Relaxed structures from a DFT study of CH3N(CH3)CH2CHNCH3 adsorbed on Si-terminated CoSi2(111)

They can include metastable forms and reference structures, such as a clean host or a free molecule. Learned potentials proposed many of the starting structures, and made any amorphous part.

A slab (C5Co36H12N2Si72), relaxed in rev-vdW-DF2 with the first 54 atoms held:
127
Lattice="11.3475 0 0 -5.6737 9.8272 0 0 0 27.5" pbc="T T F"
Si 0 2.184 6
Si 3.783 2.184 6
Si 7.565 2.184 6
Si -1.891 5.46 6
Si 1.891 5.46 6
Si 5.674 5.46 6
Si -3.782 8.735 6
Si 0 8.735 6
Si 3.783 8.735 6
Co 1.891 1.092 6.772
Co 5.674 1.092 6.772
Co 9.456 1.092 6.772
Co 0 4.368 6.772
Co 3.783 4.368 6.772
Co 7.565 4.368 6.772
Co -1.891 7.643 6.772
Co 1.891 7.643 6.772
Co 5.674 7.643 6.772
Si 0 0 7.544
Si 3.783 0 7.544
Si 7.565 0 7.544
Si -1.891 3.276 7.544
Si 1.891 3.276 7.544
Si 5.674 3.276 7.544
Si -3.783 6.552 7.544
Si 0 6.552 7.544
Si 3.783 6.552 7.544
Si 1.891 1.092 9.088
Si 5.674 1.092 9.088
Si 9.456 1.092 9.088
Si 0 4.368 9.088
Si 3.783 4.368 9.088
Si 7.565 4.368 9.088
Si -1.891 7.643 9.088
Si 1.891 7.643 9.088
Si 5.674 7.643 9.088
Co 0 0 9.861
Co 3.783 0 9.861
Co 7.565 0 9.861
Co -1.891 3.276 9.861
Co 1.891 3.276 9.861
Co 5.674 3.276 9.861
Co -3.783 6.552 9.861
Co 0 6.552 9.861
Co 3.783 6.552 9.861
Si 0 2.184 10.633
Si 3.783 2.184 10.633
Si 7.565 2.184 10.633
Si -1.891 5.46 10.633
Si 1.891 5.46 10.633
Si 5.674 5.46 10.633
Si -3.782 8.735 10.633
Si 0 8.735 10.633
Si 3.783 8.735 10.633
Si 0.021 0.001 12.191
Si -1.86 3.261 12.193
Si 1.912 3.265 12.189
Si 5.7 3.258 12.187
Si -3.741 6.516 12.19
Si 0.028 6.529 12.181
Si 3.798 6.525 12.195
Si -1.866 9.811 12.183
Si 1.918 9.813 12.187
Co 3.804 2.168 12.935
Co 7.588 2.169 12.935
Co 5.703 5.439 12.938
Co -3.765 8.713 12.911
Co 0.025 8.724 12.938
Co 3.805 8.722 12.935
Co 0.022 2.19 12.958
Co -1.847 5.427 12.969
Co 1.901 5.436 12.972
Si 1.908 1.081 13.68
Si 5.693 1.084 13.696
Si 9.478 1.086 13.706
Si 3.796 4.35 13.7
Si 7.591 4.353 13.711
Si -1.87 7.629 13.656
Si 1.905 7.629 13.683
Si 5.691 7.626 13.684
Si 0.029 4.354 13.807
Si 3.805 2.162 15.249
Si 7.58 2.166 15.24
Si 5.691 5.437 15.248
Si -3.791 8.723 15.207
Si 3.803 8.732 15.241
Si 0.016 8.753 15.247
Si 0.03 2.205 15.285
Si -1.836 5.438 15.291
Si 1.895 5.437 15.303
Co -1.903 7.657 15.921
Co 1.906 1.062 15.966
Co 5.697 1.093 16.007
Co 9.482 1.086 16.012
Co 3.788 4.341 15.998
Co 7.596 4.361 16.021
Co 1.908 7.644 15.966
Co 5.683 7.625 15.986
Co 0.057 4.358 16.252
Si 3.804 6.542 16.637
Si -3.78 6.561 16.637
Si -5.656 9.798 16.634
Si -1.89 9.824 16.644
Si 7.586 0.003 16.68
Si 9.429 3.236 16.658
Si 5.696 3.277 16.665
Si -0.032 6.637 16.675
Si 1.952 3.182 16.754
C 0.072 4.873 18.327
N -0.139 6.309 18.355
H -0.024 2.235 18.746
H 2.155 5.265 18.71
N 1.88 3.188 18.776
H -0.778 4.366 18.827
H 1.353 1.175 19.14
H 3.606 2.003 19.066
H 3.889 3.769 19.086
C 1.38 4.56 19.054
C 0.926 2.173 19.292
H -0.816 8.049 19.269
C 3.207 2.971 19.403
C -0.575 7.009 19.536
H -1.486 6.543 19.958
H 1.275 4.669 20.152
H 0.201 7.026 20.324
H 0.755 2.357 20.365
H 3.1 2.97 20.499

A slab (C5Co36H12N2Si72), relaxed in rev-vdW-DF2 with the first 54 atoms held:
127
Lattice="11.3475 0 0 -5.6737 9.8272 0 0 0 27.5" pbc="T T F"
Si 0 2.184 6
Si 3.783 2.184 6
Si 7.565 2.184 6
Si -1.891 5.46 6
Si 1.891 5.46 6
Si 5.674 5.46 6
Si -3.782 8.735 6
Si 0 8.735 6
Si 3.783 8.735 6
Co 1.891 1.092 6.772
Co 5.674 1.092 6.772
Co 9.456 1.092 6.772
Co 0 4.368 6.772
Co 3.783 4.368 6.772
Co 7.565 4.368 6.772
Co -1.891 7.643 6.772
Co 1.891 7.643 6.772
Co 5.674 7.643 6.772
Si 0 0 7.544
Si 3.783 0 7.544
Si 7.565 0 7.544
Si -1.891 3.276 7.544
Si 1.891 3.276 7.544
Si 5.674 3.276 7.544
Si -3.783 6.552 7.544
Si 0 6.552 7.544
Si 3.783 6.552 7.544
Si 1.891 1.092 9.088
Si 5.674 1.092 9.088
Si 9.456 1.092 9.088
Si 0 4.368 9.088
Si 3.783 4.368 9.088
Si 7.565 4.368 9.088
Si -1.891 7.643 9.088
Si 1.891 7.643 9.088
Si 5.674 7.643 9.088
Co 0 0 9.861
Co 3.783 0 9.861
Co 7.565 0 9.861
Co -1.891 3.276 9.861
Co 1.891 3.276 9.861
Co 5.674 3.276 9.861
Co -3.783 6.552 9.861
Co 0 6.552 9.861
Co 3.783 6.552 9.861
Si 0 2.184 10.633
Si 3.783 2.184 10.633
Si 7.565 2.184 10.633
Si -1.891 5.46 10.633
Si 1.891 5.46 10.633
Si 5.674 5.46 10.633
Si -3.782 8.735 10.633
Si 0 8.735 10.633
Si 3.783 8.735 10.633
Si -1.876 3.254 12.192
Si 1.932 3.255 12.194
Si 5.702 3.254 12.184
Si -3.751 6.535 12.187
Si 0.026 6.541 12.19
Si 3.813 6.532 12.188
Si -5.64 9.81 12.189
Si -1.854 9.815 12.192
Si 1.917 9.809 12.194
Co 0.023 2.172 12.93
Co -1.867 5.444 12.932
Co 1.915 5.447 12.933
Co 5.703 5.446 12.938
Co -3.751 8.72 12.939
Co 0.029 8.723 12.942
Co 3.814 8.717 12.931
Co 3.821 2.165 12.971
Co 7.578 2.157 12.953
Si 1.916 1.08 13.687
Si 9.475 1.08 13.695
Si 7.581 4.35 13.689
Si 0.017 4.357 13.697
Si 3.809 4.355 13.684
Si -1.869 7.637 13.705
Si 1.912 7.635 13.707
Si 5.7 7.631 13.699
Si 5.691 1.069 13.769
Si 0.011 2.18 15.241
Si -1.875 5.462 15.239
Si 1.897 5.459 15.239
Si 3.822 8.706 15.229
Si 3.836 2.149 15.311
Si 7.558 2.169 15.273
Si 5.688 5.466 15.253
Si -3.767 8.72 15.261
Si 0.009 8.72 15.259
Co 1.899 1.082 15.972
Co 9.475 1.083 15.994
Co 0.004 4.368 15.999
Co 3.792 4.369 15.965
Co 7.574 4.358 15.975
Co -1.876 7.647 16.012
Co 1.908 7.629 16.017
Co 5.689 7.638 16.011
Co 5.704 1.029 16.157
Si 1.887 3.282 16.613
Si 1.971 9.78 16.598
Si -1.885 3.279 16.654
Si 5.66 3.305 16.725
Si -3.768 6.537 16.666
Si 0.003 6.542 16.683
Si 3.793 6.54 16.686
Si -5.661 9.826 16.672
Si -1.928 9.821 16.76
C 6.01 1.338 18.206
N 5.673 2.745 18.381
H 7.088 1.211 18.498
N 3.837 0.149 18.802
H 3.445 2.233 18.885
H 0.102 9.178 18.952
C 5.29 0.329 19.101
H 2.003 1.178 19.058
H -1.79 7.874 19.078
H -3.411 8.617 19.183
C 3.058 1.307 19.325
C -2.351 8.74 19.448
H 5.9 4.518 19.459
C 6.134 3.447 19.563
H 7.228 3.343 19.704
H 5.375 0.594 20.174
H 3.173 1.338 20.421
H 5.631 3.074 20.473
H -2.249 8.83 20.541

A slab (C5Co36H12N2Si72), relaxed in rev-vdW-DF2 with the first 54 atoms held:
127
Lattice="11.3475 0 0 -5.6737 9.8272 0 0 0 27.5" pbc="T T F"
Si 0 2.184 6
Si 3.783 2.184 6
Si 7.565 2.184 6
Si -1.891 5.46 6
Si 1.891 5.46 6
Si 5.674 5.46 6
Si -3.782 8.735 6
Si 0 8.735 6
Si 3.783 8.735 6
Co 1.891 1.092 6.772
Co 5.674 1.092 6.772
Co 9.456 1.092 6.772
Co 0 4.368 6.772
Co 3.783 4.368 6.772
Co 7.565 4.368 6.772
Co -1.891 7.643 6.772
Co 1.891 7.643 6.772
Co 5.674 7.643 6.772
Si 0 0 7.544
Si 3.783 0 7.544
Si 7.565 0 7.544
Si -1.891 3.276 7.544
Si 1.891 3.276 7.544
Si 5.674 3.276 7.544
Si -3.783 6.552 7.544
Si 0 6.552 7.544
Si 3.783 6.552 7.544
Si 1.891 1.092 9.088
Si 5.674 1.092 9.088
Si 9.456 1.092 9.088
Si 0 4.368 9.088
Si 3.783 4.368 9.088
Si 7.565 4.368 9.088
Si -1.891 7.643 9.088
Si 1.891 7.643 9.088
Si 5.674 7.643 9.088
Co 0 0 9.861
Co 3.783 0 9.861
Co 7.565 0 9.861
Co -1.891 3.276 9.861
Co 1.891 3.276 9.861
Co 5.674 3.276 9.861
Co -3.783 6.552 9.861
Co 0 6.552 9.861
Co 3.783 6.552 9.861
Si 0 2.184 10.633
Si 3.783 2.184 10.633
Si 7.565 2.184 10.633
Si -1.891 5.46 10.633
Si 1.891 5.46 10.633
Si 5.674 5.46 10.633
Si -3.782 8.735 10.633
Si 0 8.735 10.633
Si 3.783 8.735 10.633
Si 0.036 0.008 12.192
Si -1.861 3.268 12.181
Si 1.916 3.263 12.192
Si 5.7 3.258 12.187
Si -3.743 6.532 12.194
Si 0.023 6.529 12.19
Si 3.798 6.52 12.191
Si -1.861 9.811 12.188
Si 1.92 9.809 12.184
Co 3.808 2.168 12.935
Co 7.587 2.167 12.939
Co 5.698 5.441 12.935
Co -3.754 8.728 12.938
Co 0.027 8.72 12.937
Co 3.818 8.716 12.91
Co 0.028 2.199 12.967
Co -1.855 5.439 12.973
Co 1.898 5.433 12.957
Si 1.909 1.088 13.709
Si 5.689 1.079 13.697
Si 9.479 1.081 13.658
Si 3.794 4.355 13.705
Si 7.59 4.351 13.682
Si -1.864 7.63 13.701
Si 1.912 7.629 13.68
Si 5.699 7.632 13.682
Si 0.015 4.367 13.806
Si 3.805 2.176 15.238
Si 7.557 2.16 15.248
Si 5.681 5.449 15.241
Si -3.756 8.734 15.25
Si 3.814 8.705 15.206
Si 0.006 2.214 15.29
Si -1.86 5.447 15.303
Si 1.872 5.447 15.284
Si 0.024 8.737 15.254
Co 9.464 1.048 15.924
Co 1.894 1.098 16.017
Co 5.675 1.087 16.007
Co 3.787 4.366 16.009
Co 7.569 4.357 15.963
Co -1.857 7.637 15.999
Co 1.924 7.646 15.968
Co 5.699 7.635 15.983
Co -0.008 4.398 16.25
Si -3.776 6.559 16.639
Si 3.81 6.563 16.632
Si 1.905 9.812 16.647
Si 5.672 9.806 16.636
Si 3.78 0.003 16.667
Si 9.407 3.188 16.673
Si 1.948 3.255 16.654
Si 5.668 3.275 16.678
Si 0.059 6.632 16.753
C -0.47 4.162 18.325
N -1.609 3.262 18.352
H 1.866 5.393 18.748
H -1.847 5.771 18.713
H 0.395 3.676 18.823
N 0.091 6.568 18.776
C -0.848 5.45 19.055
H 2.099 7.116 19.137
H -1.416 8.018 19.084
H 0.256 8.655 19.063
H 8.561 1.815 19.268
C 1.446 6.249 19.292
C -0.384 7.827 19.401
C 9.331 2.553 19.538
H -1.161 2.011 19.985
H -0.889 5.303 20.153
H 8.909 3.227 20.307
H 1.373 6.012 20.366
H -0.331 7.736 20.497

A slab (C5Co36H12N2Si72), relaxed in rev-vdW-DF2 with the first 54 atoms held:
127
Lattice="11.3475 0 0 -5.6737 9.8272 0 0 0 27.5" pbc="T T F"
Si 0 2.184 6
Si 3.783 2.184 6
Si 7.565 2.184 6
Si -1.891 5.46 6
Si 1.891 5.46 6
Si 5.674 5.46 6
Si -3.782 8.735 6
Si 0 8.735 6
Si 3.783 8.735 6
Co 1.891 1.092 6.772
Co 5.674 1.092 6.772
Co 9.456 1.092 6.772
Co 0 4.368 6.772
Co 3.783 4.368 6.772
Co 7.565 4.368 6.772
Co -1.891 7.643 6.772
Co 1.891 7.643 6.772
Co 5.674 7.643 6.772
Si 0 0 7.544
Si 3.783 0 7.544
Si 7.565 0 7.544
Si -1.891 3.276 7.544
Si 1.891 3.276 7.544
Si 5.674 3.276 7.544
Si -3.783 6.552 7.544
Si 0 6.552 7.544
Si 3.783 6.552 7.544
Si 1.891 1.092 9.088
Si 5.674 1.092 9.088
Si 9.456 1.092 9.088
Si 0 4.368 9.088
Si 3.783 4.368 9.088
Si 7.565 4.368 9.088
Si -1.891 7.643 9.088
Si 1.891 7.643 9.088
Si 5.674 7.643 9.088
Co 0 0 9.861
Co 3.783 0 9.861
Co 7.565 0 9.861
Co -1.891 3.276 9.861
Co 1.891 3.276 9.861
Co 5.674 3.276 9.861
Co -3.783 6.552 9.861
Co 0 6.552 9.861
Co 3.783 6.552 9.861
Si 0 2.184 10.633
Si 3.783 2.184 10.633
Si 7.565 2.184 10.633
Si -1.891 5.46 10.633
Si 1.891 5.46 10.633
Si 5.674 5.46 10.633
Si -3.782 8.735 10.633
Si 0 8.735 10.633
Si 3.783 8.735 10.633
Si -1.853 3.256 12.179
Si 1.915 3.263 12.2
Si 5.707 3.26 12.186
Si -3.747 6.536 12.18
Si 0.037 6.532 12.184
Si 3.805 6.546 12.195
Si -5.655 9.815 12.2
Si -1.861 9.809 12.19
Si 1.936 9.8 12.191
Co 3.813 2.171 12.934
Co 7.601 2.153 12.931
Co -1.847 5.442 12.95
Co 1.917 5.452 12.947
Co 5.695 5.458 12.932
Co -3.765 8.722 12.935
Co 0.04 8.718 12.925
Co 0.023 2.172 12.962
Co 3.81 8.72 12.966
Si 7.59 4.355 13.623
Si 1.91 1.078 13.71
Si 5.698 1.074 13.696
Si 9.481 1.084 13.742
Si 0.036 4.352 13.745
Si 3.802 4.361 13.707
Si -1.868 7.631 13.665
Si 1.909 7.633 13.746
Si 5.697 7.633 13.741
Si 7.568 2.143 15.245
Si 3.808 2.164 15.238
Si -1.852 5.425 15.248
Si 0.018 8.745 15.225
Si 0.015 2.199 15.294
Si 1.92 5.471 15.255
Si 5.669 5.467 15.253
Si -3.772 8.714 15.255
Si 3.792 8.731 15.291
Co 7.536 4.341 15.868
Co -1.879 7.624 15.939
Co 1.9 1.059 16.012
Co 5.685 1.073 16.008
Co 3.794 4.371 16.014
Co 9.471 1.121 16.063
Co 0.103 4.357 16.092
Co 1.861 7.617 16.078
Co 5.713 7.624 16.07
Si 1.987 3.2 16.649
Si 5.685 3.269 16.647
Si -1.881 9.799 16.641
Si 9.399 3.353 16.715
Si -3.707 6.472 16.732
Si 3.798 6.559 16.705
Si 1.905 9.824 16.718
Si 5.676 9.811 16.714
Si -0.089 6.584 16.773
N -0.227 5.17 17.982
C -1.422 4.342 18.342
H 1.687 5.704 18.714
N -3.364 6.14 18.799
H 6.104 5.161 18.926
H -1.023 3.537 18.991
H -1.709 7.457 18.994
H -3.305 8.246 19.032
C 0.787 5.17 19.053
C -2.558 4.923 19.205
H 6.061 6.925 19.218
H 1.067 4.137 19.319
H 8.071 4.093 19.293
C 6.627 6.003 19.402
C -2.737 7.366 19.363
H 0.397 5.682 19.951
H -2.19 5.149 20.224
H 6.72 5.824 20.486
H -2.747 7.307 20.465
